Relaxed structures: Fm-3m BaO(100) on F-43m AlSb(100)

5 cells of BaO(100) on 4 of AlSb(100), with [031] along [01-1]; the film is strained by +0.0% and +0.0% in the plane and +0.3% along its normal. The learned potential PET-MAD placed the film on the substrate, for up to three pairs of terminations. DFT then relaxed up to 6 Å on each side of the interface, with the rest of the substrate held and the rest of the film rigid, and the same atoms of each slab alone.

The interface (32 Al, 35 Ba, 35 O and 32 Sb atoms), relaxed in r2SCAN+rVV10:
134
Lattice="0 8.7189 0 -8.7189 0 0 0 0 56" pbc="T T F"
Sb -2.444 0.012 7.245
Sb -6.804 4.372 7.245
Sb -6.259 0.012 7.251
Sb -1.899 4.371 7.251
Al -8.712 0.039 7.983
Al -4.352 4.399 7.983
Al -6.523 2.194 8.831
Al -2.176 2.189 8.831
Al -6.535 6.549 8.831
Al -2.163 6.553 8.831
Sb -8.709 2.143 10.423
Sb -4.35 2.217 10.428
Sb -4.349 6.503 10.423
Sb -8.709 6.577 10.428
Al -4.359 0 11.961
Al 0 0 11.961
Al -4.359 4.359 11.961
Al 0 4.359 11.961
Sb -6.539 0 13.502
Sb -2.18 0 13.502
Sb -6.539 4.359 13.502
Sb -2.18 4.359 13.502
Al -6.539 2.18 15.043
Al -2.18 2.18 15.043
Al -6.539 6.539 15.043
Al -2.18 6.539 15.043
Sb -4.359 2.18 16.585
Sb 0 2.18 16.585
Sb -4.359 6.539 16.585
Sb 0 6.539 16.585
Al -4.359 0 18.126
Al 0 0 18.126
Al -4.359 4.359 18.126
Al 0 4.359 18.126
Sb -6.539 0 19.667
Sb -2.18 0 19.667
Sb -6.539 4.359 19.667
Sb -2.18 4.359 19.667
Al -6.539 2.18 21.209
Al -2.18 2.18 21.209
Al -6.539 6.539 21.209
Al -2.18 6.539 21.209
Sb -4.359 2.18 22.75
Sb 0 2.18 22.75
Sb -4.359 6.539 22.75
Sb 0 6.539 22.75
Al -4.359 0 24.291
Al 0 0 24.291
Al -4.359 4.359 24.291
Al 0 4.359 24.291
Sb -6.545 4.346 25.785
Sb -6.537 8.61 25.772
Sb -2.172 0.011 25.92
Sb -2.174 4.466 25.873
Al -6.784 2.091 27.187
Al -2.286 2.286 27.383
Al -6.386 6.484 27.383
Al -1.948 6.57 27.573
Sb -4.707 2.48 28.816
Sb -0.113 1.881 28.898
Sb -4.253 6.448 29.042
Sb -8.331 6.433 29.175
Al -5.096 0.105 29.924
Al -7.3 3.845 29.885
O -7.037 3.754 31.638
O -5.386 0.151 31.654
Ba -8.088 0.912 32.089
Ba -1.102 4.521 32.051
Ba -6.181 6.261 32.131
Ba -2.526 7.892 32.064
Ba -4.306 2.854 32.189
O -1.873 1.875 32.453
O -3.514 5.34 32.527
O -0.143 7.173 32.567
Ba -5.305 0.137 34.949
O -7.843 1.078 34.89
O -4.535 2.696 34.913
Ba -7.07 3.63 34.947
O -0.88 4.461 34.916
O -6.176 6.244 34.898
O -2.776 8.002 34.922
Ba -1.809 1.863 34.966
Ba -3.546 5.396 35.007
Ba -0.083 7.083 35.012
O -5.312 0.138 37.73
Ba -7.928 1.01 37.73
O -1.825 1.882 37.73
Ba -4.44 2.754 37.73
O -7.056 3.626 37.73
Ba -0.953 4.498 37.73
O -3.568 5.37 37.73
Ba -6.184 6.241 37.73
O -0.081 7.113 37.73
Ba -2.697 7.985 37.73
Ba -5.312 0.138 40.496
O -7.928 1.01 40.496
Ba -1.825 1.882 40.496
O -4.44 2.754 40.496
Ba -7.056 3.626 40.496
O -0.953 4.498 40.496
Ba -3.568 5.37 40.496
O -6.184 6.241 40.496
Ba -0.081 7.113 40.496
O -2.697 7.985 40.496
O -5.312 0.138 43.262
Ba -7.928 1.01 43.262
O -1.825 1.882 43.262
Ba -4.44 2.754 43.262
O -7.056 3.626 43.262
Ba -0.953 4.498 43.262
O -3.568 5.37 43.262
Ba -6.184 6.241 43.262
O -0.081 7.113 43.262
Ba -2.697 7.985 43.262
Ba -5.31 0.141 46.041
Ba -1.823 1.885 46.041
Ba -7.054 3.629 46.041
Ba -3.567 5.372 46.041
Ba -0.079 7.116 46.041
O -7.939 1.011 46.1
O -4.451 2.755 46.1
O -0.964 4.499 46.1
O -6.195 6.243 46.1
O -2.707 7.986 46.1
O -5.317 0.126 48.634
O -1.829 1.87 48.634
O -7.061 3.614 48.634
O -3.573 5.358 48.634
O -0.085 7.101 48.634
Ba -7.929 1.007 48.772
Ba -4.441 2.75 48.772
Ba -0.954 4.494 48.772
Ba -6.185 6.238 48.772
Ba -2.698 7.982 48.772

The strained slab of Fm-3m BaO(100) alone (35 Ba and 35 O atoms), relaxed in r2SCAN+rVV10:
70
Lattice="0 8.7189 0 -8.7189 0 0 0 0 30.24" pbc="T T F"
Ba -7.922 1.015 6.855
Ba -4.434 2.757 6.855
Ba -0.947 4.502 6.854
Ba -6.179 6.246 6.855
Ba -2.69 7.989 6.854
O -5.308 0.127 6.992
O -1.821 1.871 6.992
O -7.051 3.614 6.992
O -3.563 5.359 6.993
O -0.077 7.101 6.992
O -7.923 1.013 9.501
O -4.435 2.756 9.501
O -0.947 4.5 9.502
O -6.179 6.244 9.501
O -2.691 7.987 9.501
Ba -5.305 0.141 9.582
Ba -1.817 1.885 9.582
Ba -7.048 3.628 9.582
Ba -3.561 5.372 9.582
Ba -0.073 7.116 9.582
O -5.303 0.141 12.361
Ba -7.919 1.013 12.361
O -1.815 1.885 12.361
Ba -4.431 2.757 12.361
O -7.047 3.629 12.361
Ba -0.943 4.501 12.361
O -3.559 5.373 12.361
Ba -6.175 6.245 12.361
O -0.072 7.116 12.361
Ba -2.687 7.988 12.361
Ba -5.303 0.141 15.126
O -7.919 1.013 15.126
Ba -1.815 1.885 15.126
O -4.431 2.757 15.126
Ba -7.047 3.629 15.126
O -0.943 4.501 15.126
Ba -3.559 5.373 15.126
O -6.175 6.245 15.126
Ba -0.072 7.116 15.126
O -2.687 7.988 15.126
O -5.303 0.141 17.892
Ba -7.919 1.013 17.892
O -1.815 1.885 17.892
Ba -4.431 2.757 17.892
O -7.047 3.629 17.892
Ba -0.943 4.501 17.892
O -3.559 5.373 17.892
Ba -6.175 6.245 17.892
O -0.072 7.116 17.892
Ba -2.687 7.988 17.892
Ba -5.301 0.144 20.672
O -7.929 1.014 20.73
Ba -1.813 1.888 20.672
O -4.442 2.758 20.73
Ba -7.045 3.632 20.672
O -0.954 4.502 20.73
Ba -3.557 5.376 20.672
O -6.186 6.246 20.73
Ba -0.07 7.119 20.672
O -2.698 7.989 20.73
O -5.307 0.129 23.265
O -1.82 1.873 23.265
O -7.051 3.617 23.265
O -3.564 5.361 23.265
O -0.076 7.104 23.265
Ba -7.92 1.01 23.402
Ba -4.432 2.754 23.402
Ba -0.945 4.497 23.402
Ba -6.176 6.241 23.402
Ba -2.688 7.985 23.402

The interface (32 Al, 35 Ba, 35 O and 32 Sb atoms), relaxed in r2SCAN+rVV10:
134
Lattice="0 8.7189 0 -8.7189 0 0 0 0 60.48" pbc="T T F"
Sb -2.275 0.003 7.787
Sb -6.635 4.363 7.787
Al -2.163 1.557 9.795
Al -6.527 2.814 9.801
Al -6.522 5.917 9.795
Al -2.167 7.173 9.801
Sb -8.706 2.181 11.196
Sb -4.342 2.196 11.19
Sb -4.346 6.54 11.196
Sb -8.702 6.556 11.19
Al -4.381 0.01 12.741
Al -0.022 4.369 12.741
Al -8.699 0.006 12.753
Al -4.339 4.366 12.753
Sb -6.539 0 14.281
Sb -2.18 0 14.281
Sb -6.539 4.359 14.281
Sb -2.18 4.359 14.281
Al -6.539 2.18 15.822
Al -2.18 2.18 15.822
Al -6.539 6.539 15.822
Al -2.18 6.539 15.822
Sb -4.359 2.18 17.364
Sb 0 2.18 17.364
Sb -4.359 6.539 17.364
Sb 0 6.539 17.364
Al -4.359 0 18.905
Al 0 0 18.905
Al -4.359 4.359 18.905
Al 0 4.359 18.905
Sb -6.539 0 20.446
Sb -2.18 0 20.446
Sb -6.539 4.359 20.446
Sb -2.18 4.359 20.446
Al -6.539 2.18 21.988
Al -2.18 2.18 21.988
Al -6.539 6.539 21.988
Al -2.18 6.539 21.988
Sb -4.359 2.18 23.529
Sb 0 2.18 23.529
Sb -4.359 6.539 23.529
Sb 0 6.539 23.529
Al -4.359 0 25.07
Al 0 0 25.07
Al -4.359 4.359 25.07
Al 0 4.359 25.07
Sb -6.539 0 26.611
Sb -2.18 0 26.611
Sb -6.539 4.359 26.611
Sb -2.18 4.359 26.611
Al -2.155 6.546 28.122
Al -6.588 2.212 28.185
Al -2.143 2.159 28.152
Al -6.595 6.521 28.168
Sb -4.348 6.449 29.598
Sb -4.343 2.215 29.668
Sb -0.034 2.231 29.823
Sb -0.053 6.458 29.756
Al -4.826 8.666 30.878
Al -8.051 8.671 30.981
Al -3.653 4.353 31.089
Al -1.038 4.374 31.177
Sb -6.346 8.218 32.821
Sb -2.552 5.157 33.355
O -2.828 4.927 35.393
Ba -3.865 2.265 35.538
Ba -5.606 5.98 35.609
Ba -0.102 4.072 35.668
Ba -1.931 7.76 35.68
Ba -7.301 0.699 35.838
O -1.136 1.508 35.904
O -6.328 3.275 35.903
O -4.547 8.464 35.935
O -8.102 6.715 35.954
O -3.759 2.453 38.339
O -0.314 4.135 38.356
Ba -2.887 5.012 38.363
O -5.444 5.885 38.364
O -2.013 7.58 38.366
O -7.253 0.666 38.457
Ba -1.189 1.559 38.477
Ba -6.33 3.294 38.475
Ba -8.125 6.742 38.488
Ba -4.621 8.49 38.469
Ba -7.242 0.656 41.226
O -1.139 1.528 41.226
Ba -3.755 2.4 41.226
O -6.37 3.272 41.226
Ba -0.267 4.144 41.226
O -2.883 5.016 41.226
Ba -5.498 5.888 41.226
O -8.114 6.76 41.226
Ba -2.011 7.631 41.226
O -4.627 8.503 41.226
O -7.242 0.656 43.992
Ba -1.139 1.528 43.992
O -3.755 2.4 43.992
Ba -6.37 3.272 43.992
O -0.267 4.144 43.992
Ba -2.883 5.016 43.992
O -5.498 5.888 43.992
Ba -8.114 6.76 43.992
O -2.011 7.631 43.992
Ba -4.627 8.503 43.992
Ba -7.242 0.656 46.758
O -1.139 1.528 46.758
Ba -3.755 2.4 46.758
O -6.37 3.272 46.758
Ba -0.267 4.144 46.758
O -2.883 5.016 46.758
Ba -5.498 5.888 46.758
O -8.114 6.76 46.758
Ba -2.011 7.631 46.758
O -4.627 8.503 46.758
Ba -1.137 1.531 49.537
Ba -6.368 3.275 49.537
Ba -2.881 5.019 49.537
Ba -8.112 6.762 49.537
Ba -4.625 8.506 49.537
O -7.253 0.657 49.596
O -3.765 2.401 49.596
O -0.278 4.145 49.596
O -5.509 5.889 49.596
O -2.022 7.632 49.596
O -1.143 1.516 52.13
O -6.375 3.26 52.13
O -2.887 5.004 52.13
O -8.119 6.747 52.13
O -4.631 8.491 52.13
Ba -7.243 0.653 52.268
Ba -3.756 2.397 52.268
Ba -0.268 4.14 52.268
Ba -5.5 5.884 52.268
Ba -2.012 7.628 52.268
